Relaxed structures from a DFT study of amorphous TaSi2; melt-quenched

They can include metastable forms, forms that only their symmetry keeps from distorting, and reference structures, such as a clean host or a free molecule. Many lattices were held, and may come from another functional. Learned potentials proposed many of the starting structures, and made any amorphous part.

A cell of the glass (94 Si and 47 Ta atoms), relaxed in PBEsol with its volume free:
141
Lattice="12.915 0 0 0 12.915 0 0 0 12.915" pbc="T T T"
Ta 11.586 0.384 0.074
Si 3.611 8.626 0.076
Ta 4.747 12.837 0.109
Si 7.061 1.009 0.192
Ta 7.134 8.288 0.177
Si 8.359 10.531 0.502
Si 3.215 1.999 0.567
Si 10.726 10.783 0.9
Si 2.314 12.409 0.897
Si 3.666 6.373 0.987
Si 9.573 7.145 1.01
Ta 1.557 9.781 1.105
Ta 9.453 4.473 1.192
Si 1.511 4.889 1.257
Ta 6.059 5.659 1.537
Si 0.722 1.17 1.619
Si 4.972 3.297 1.645
Ta 9.083 12.71 1.568
Si 12.172 3.444 1.707
Si 4.211 10.9 1.716
Ta 11.814 8.491 1.77
Si 11.621 5.823 1.952
Si 5.213 8.192 2.05
Si 10.171 2.123 2.104
Si 6.481 12.851 2.188
Si 1.656 7.418 2.269
Ta 7.539 2.498 2.444
Si 11.557 0.018 2.7
Si 7.55 7.54 2.732
Si 9.477 9.058 2.652
Ta 6.914 10.224 2.769
Si 12.535 10.773 2.759
Ta 2.493 3.086 2.886
Si 3.833 5.297 3.101
Si 2.105 11.358 3.092
Si 7.87 4.994 3.236
Ta 10.04 6.589 3.709
Si 9.589 11.25 3.685
Si 12.674 6.971 3.825
Si 1.722 0.661 3.896
Si 4.197 1.313 3.889
Ta 12.397 2.175 3.911
Ta 3.992 9.711 3.963
Ta 1.137 9.094 4.126
Ta 5.548 3.664 4.219
Si 0.743 4.665 4.155
Ta 9.44 0.849 4.302
Si 10.65 3.942 4.435
Ta 5.591 6.914 4.448
Si 2.937 7.196 4.441
Si 5.287 12.03 4.376
Si 6.727 1.31 4.654
Ta 11.191 9.363 4.679
Si 7.666 11.677 4.944
Si 8.331 3.192 5.026
Ta 8.388 9.082 4.977
Si 8.017 6.351 5.128
Si 1.654 2.676 5.311
Si 2.193 11.327 5.531
Si 11.162 12.113 5.467
Ta 3.056 4.845 5.62
Si 11.765 5.803 5.604
Si 5.925 9.396 5.621
Si 3.351 0.544 6.068
Si 11.113 1.563 6.096
Si 0.003 10.637 6.055
Si 4.431 2.632 6.285
Si 12.831 8.068 6.253
Si 2.505 9.068 6.347
Ta 0.582 0.39 6.368
Si 5.704 4.99 6.541
Si 10.09 7.575 6.494
Si 8.34 0.465 6.644
Ta 12.544 3.632 6.587
Ta 9.552 4.962 6.604
Si 4.38 6.946 6.762
Si 10.011 10.464 6.819
Ta 4.338 11.147 6.917
Ta 7.07 7.39 7.097
Ta 6.909 2.696 7.155
Si 1.856 6.541 7.27
Ta 7.476 10.807 7.311
Si 5.957 0.171 7.363
Ta 2.283 2.529 7.804
Si 10.383 2.815 8.031
Ta 12.043 6.432 8.059
Ta 1.425 10.813 8.148
Si 2.684 0.068 8.291
Si 7.627 5.037 8.297
Si 11.91 12.134 8.289
Si 5.688 9.394 8.44
Si 12.67 1.626 8.473
Si 1.066 4.728 8.479
Si 8.624 8.682 8.51
Si 4.724 2.982 8.605
Ta 3.325 8.277 8.584
Si 0.737 8.338 8.704
Ta 3.518 5.154 8.918
Si 8.334 12.694 8.935
Si 10.031 5.228 9.121
Si 5.555 6.714 9.165
Si 8.328 2.413 9.41
Si 3.747 10.673 9.439
Ta 9.872 10.669 9.452
Si 6.181 1.385 9.612
Si 10.693 8.124 9.564
Si 12.431 10.145 9.787
Ta 12.13 3.715 9.905
Ta 6.037 11.733 9.924
Ta 10.439 0.91 9.987
Ta 7.871 6.816 10.264
Ta 6.305 4.077 10.419
Si 1.612 12.196 10.369
Si 2.649 2.593 10.476
Si 3.883 0.323 10.6
Si 12.691 6.578 10.587
Si 7.723 9.462 10.645
Si 3.285 6.979 10.839
Si 0.141 1.175 10.864
Si 1.468 4.891 10.89
Ta 5.204 8.842 10.946
Ta 1.881 9.44 10.916
Ta 9.302 4.019 11.263
Si 8.329 12.064 11.352
Si 11.079 11.372 11.485
Si 10.246 6.439 11.555
Si 4.975 2.278 11.772
Si 5.619 6.392 11.819
Si 3.662 10.882 11.935
Ta 9.93 8.925 12.035
Ta 3.702 4.538 12.053
Si 9.232 1.36 12.216
Si 11.254 2.734 12.176
Si 12.572 8.904 12.209
Si 6.13 10.727 12.443
Si 0.546 11.455 12.405
Ta 0.95 2.874 12.581
Ta 12.17 5.103 12.598
Si 7.887 5.81 12.592
Ta 1.475 7.01 12.681
Si 7.302 3.409 12.87

A cell of the glass (94 Si and 47 Ta atoms), relaxed in PBEsol with its volume free:
141
Lattice="12.9578 0 0 0 12.9578 0 0 0 12.9578" pbc="T T T"
Ta 6.618 10.857 0.131
Si 2.877 4.067 0.19
Si 5.849 8.338 0.217
Si 1.239 6.098 0.307
Ta 10.032 7.402 0.389
Si 12.261 12.15 0.425
Ta 3.936 12.708 0.857
Si 4.115 10.13 1.045
Si 8.503 12.425 1.106
Ta 6.509 1.136 1.156
Ta 0.387 3.784 1.366
Si 10.324 4.976 1.428
Si 8.439 9.238 1.401
Ta 8.345 3.432 1.46
Si 1.539 0.34 1.618
Ta 7.56 6.608 1.555
Ta 5.181 4.279 1.804
Ta 1.111 10.641 1.762
Si 10.963 2.278 1.894
Si 1.167 8.09 1.89
Si 11.922 8.955 1.876
Si 4.979 6.935 2.052
Ta 10.465 11.05 2.107
Ta 12.266 6.429 2.281
Ta 2.661 5.985 2.378
Si 4.243 1.7 2.482
Si 5.838 11.766 2.46
Si 2.693 3.456 2.64
Ta 6.19 9.196 2.622
Si 11.78 0.166 2.831
Si 8.553 1.23 2.857
Si 3.213 11.538 3.082
Ta 3.374 8.711 3.213
Si 0.742 2.055 3.313
Si 7.107 4.994 3.44
Si 11.61 4.075 3.46
Si 8.344 10.501 3.537
Ta 9.552 5.866 3.668
Ta 6.345 2.571 3.843
Si 7.9 7.807 3.916
Si 8.891 3.426 4.027
Ta 10.42 8.593 4.009
Si 12.216 10.656 3.96
Si 6.7 0.11 4.162
Ta 1.034 12.622 4.233
Ta 1.008 4.575 4.272
Si 1.374 7.216 4.45
Si 10.885 1.729 4.513
Si 1.453 9.95 4.49
Si 5.026 10.401 4.472
Si 9.936 12.311 4.501
Si 5.079 4.641 4.725
Si 4.206 1.534 4.926
Si 11.999 6.361 4.949
Si 4.216 6.926 4.868
Si 3.486 12.304 5.422
Ta 8.559 1.362 5.544
Si 2.495 2.94 5.703
Ta 7.656 9.556 5.815
Ta 0.009 2.204 5.867
Ta 10.661 4.082 5.94
Ta 12.49 8.781 5.853
Si 3.36 9.167 5.903
Ta 7.458 4.366 6.042
Si 9.888 6.82 6.026
Si 12.141 12.613 5.97
Si 2.544 5.574 6.086
Si 7.332 7.007 6.195
Si 7.284 12.049 6.275
Si 6.161 2.093 6.366
Si 10.09 9.589 6.54
Si 1.687 0.58 6.772
Si 0.29 4.567 6.813
Ta 1.676 10.938 6.922
Ta 5.036 10.896 6.954
Ta 4.981 5.83 7.149
Si 1.653 7.784 7.075
Si 5.485 8.361 7.135
Ta 9.72 12.171 7.215
Si 10.832 1.621 7.286
Si 3.583 3.691 7.706
Ta 11.866 6.578 7.734
Si 11.949 10.813 7.656
Si 5.416 0.383 7.822
Si 8.93 2.984 7.8
Si 7.772 0.805 8.158
Si 7.498 5.66 8.225
Ta 9.037 7.83 8.247
Si 5.925 3.508 8.322
Si 9.842 5.178 8.29
Ta 1.356 2.666 8.422
Si 12.926 8.866 8.441
Si 7.069 9.54 8.531
Ta 12.698 0.18 8.601
Ta 2.004 5.666 8.652
Si 3.784 7.576 8.681
Si 3.471 10.315 8.822
Ta 3.029 0.116 8.914
Si 12.555 4.589 9.12
Si 9.745 10.278 9.231
Si 5.771 11.489 9.494
Ta 6.313 7.201 9.715
Ta 9.754 1.279 9.848
Si 11.127 8.244 9.835
Si 8.238 12.04 9.813
Si 11.986 2.501 9.908
Si 4.46 5.314 9.858
Si 1.534 11.345 9.878
Si 5.029 1.587 10.038
Ta 1.917 8.68 10.051
Si 3.216 3.262 10.222
Si 9.215 3.778 10.227
Si 0.187 6.708 10.152
Si 6.894 4.517 10.422
Ta 12.177 10.511 10.4
Si 1.235 1.327 10.625
Ta 10.751 5.853 10.692
Si 8.81 7.7 10.771
Si 4.334 8.225 10.922
Si 6.309 9.551 10.911
Si 11.865 0.169 11.017
Si 2.536 6.144 11.183
Ta 0.909 3.95 11.321
Ta 3.992 10.809 11.38
Si 3.217 0.308 11.462
Si 5.851 0.041 11.748
Si 8.633 9.706 11.949
Ta 9.833 11.953 11.925
Si 7.185 6.607 12.014
Si 1.314 10.321 12.119
Ta 10.895 3.073 12.345
Ta 12.73 8.077 12.311
Si 8.715 1.474 12.477
Si 8.897 5.055 12.46
Ta 4.803 6.006 12.492
Si 6.413 3.535 12.614
Si 10.948 9.835 12.685
Si 0.141 1.623 12.795
Si 4.396 2.153 12.775
Si 12.005 5.441 12.784
Ta 2.844 8.148 12.932

A cell of the glass (94 Si and 47 Ta atoms), relaxed in PBEsol with its volume free:
141
Lattice="12.9101 0 0 0 12.9101 0 0 0 12.9101" pbc="T T T"
Si 8.712 5.634 0.014
Si 4.827 7.131 0.132
Si 10.588 8.209 0.15
Si 10.72 3.889 0.19
Si 5.959 4.953 0.174
Si 1.241 6.569 0.207
Si 1.809 0.629 0.329
Ta 3.309 5.204 0.403
Ta 10.899 10.797 0.666
Ta 0.151 8.886 0.822
Si 8.476 9.461 0.931
Ta 12.441 1.869 1.027
Si 5.641 9.171 1.053
Si 10.214 0.465 1.151
Ta 7.599 1.132 1.237
Ta 2.956 8.472 1.328
Ta 4.206 0.412 1.435
Si 0.432 11.758 1.399
Si 5.209 2.9 1.723
Si 1.846 3.389 1.699
Si 12.131 6.688 1.804
Si 8.087 7.035 1.816
Si 7.714 11.515 1.895
Si 9.65 2.737 2.07
Si 12.343 4.199 2.178
Ta 7.358 4.353 2.251
Ta 10.033 5.373 2.435
Si 2.607 11.149 2.359
Si 5.303 11.138 2.368
Ta 5.636 6.91 2.57
Ta 10.187 8.323 2.677
Si 4.008 4.754 2.779
Ta 1.461 5.839 2.819
Ta 1.662 1.018 2.864
Si 12.116 10.116 2.96
Ta 11.627 12.633 3.165
Si 6.006 0.415 3.311
Si 1.085 8.497 3.285
Si 9.616 10.841 3.313
Si 9.071 0.43 3.366
Si 7.663 8.736 3.593
Si 12.391 2.22 3.717
Si 3.321 7.578 3.754
Ta 3.985 2.342 3.936
Si 6.903 2.494 3.908
Si 5.148 9.331 4.063
Si 1.639 3.5 4.21
Si 9.243 3.724 4.303
Si 12.133 5.161 4.313
Si 0.969 11.894 4.365
Ta 3.715 12.466 4.434
Si 6.004 4.751 4.533
Ta 7.001 11.174 4.502
Ta 8.074 6.291 4.709
Ta 2.661 9.928 4.797
Si 10.536 6.884 4.963
Si 11.124 9.2 5.01
Ta 3.451 5.376 5.147
Si 5.66 7.097 5.201
Ta 10.468 1.576 5.303
Si 0.956 6.576 5.277
Si 2.057 1.14 5.523
Si 8.21 0.544 5.665
Si 9.289 10.609 5.746
Si 11.728 12.241 5.749
Ta 5.758 1.076 5.844
Si 0.386 9.621 5.99
Si 8.168 8.518 6.083
Si 4.872 10.687 6.136
Si 11.786 3.452 6.23
Si 4.793 3.451 6.281
Ta 7.499 3.356 6.366
Si 2.565 7.949 6.356
Si 1.435 4.434 6.489
Si 9.547 4.966 6.507
Si 12.886 1.241 6.798
Ta 11.958 5.838 6.977
Ta 1.284 11.894 6.977
Si 6.965 11.665 7.078
Si 4.352 6.753 7.2
Si 6.106 8.545 7.17
Si 7.578 6.203 7.374
Si 3.86 12.711 7.434
Si 2.631 2.294 7.456
Ta 9.716 12.387 7.525
Si 0.337 8 7.703
Si 2.895 10.062 7.68
Si 10.744 1.908 7.914
Si 11.741 10.788 7.856
Si 7.425 1.093 8.13
Si 9.33 9.763 8.24
Ta 3.416 4.708 8.26
Si 6.098 4.459 8.361
Ta 4.994 2.066 8.517
Ta 0.338 3.244 8.491
Si 8.858 3.366 8.501
Si 1.185 5.867 8.457
Si 9.709 6.102 8.689
Ta 5.215 10.245 8.826
Ta 2.762 7.86 9.12
Ta 12.239 0.192 9.237
Ta 5.776 6.916 9.275
Ta 11.183 8.262 9.279
Ta 0.736 10.067 9.377
Si 1.827 12.751 9.434
Ta 7.786 11.596 9.518
Si 7.354 8.902 9.592
Si 11.856 5.115 9.659
Si 5.345 12.676 9.653
Si 2.689 2.736 9.791
Ta 9.338 1.148 9.976
Si 10.386 11.535 9.95
Si 11.425 2.654 10.293
Si 3.269 11.055 10.346
Si 7.245 2.842 10.389
Si 0.49 7.546 10.514
Ta 4.878 3.916 10.825
Ta 9.471 4.36 10.808
Ta 1.627 5.031 10.841
Si 7.086 5.445 10.9
Si 3.842 6.357 10.918
Si 9.547 7.117 10.985
Ta 0.766 1.725 11.143
Si 7.235 0.581 11.348
Ta 3.533 0.71 11.286
Ta 9.18 9.738 11.308
Si 11.816 9.76 11.325
Si 6.588 10.383 11.446
Ta 4.488 8.983 11.455
Si 1.929 9.192 11.742
Ta 0.712 11.581 11.736
Si 11.422 0.391 11.823
Ta 11.776 6.191 12.026
Ta 7.181 7.808 12.224
Si 9.133 12.301 12.152
Si 2.815 2.988 12.27
Si 5.531 1.96 12.448
Si 0.068 3.856 12.435
Si 5.61 12.189 12.635
Si 8.317 3.147 12.803
Si 3.218 11.126 12.809
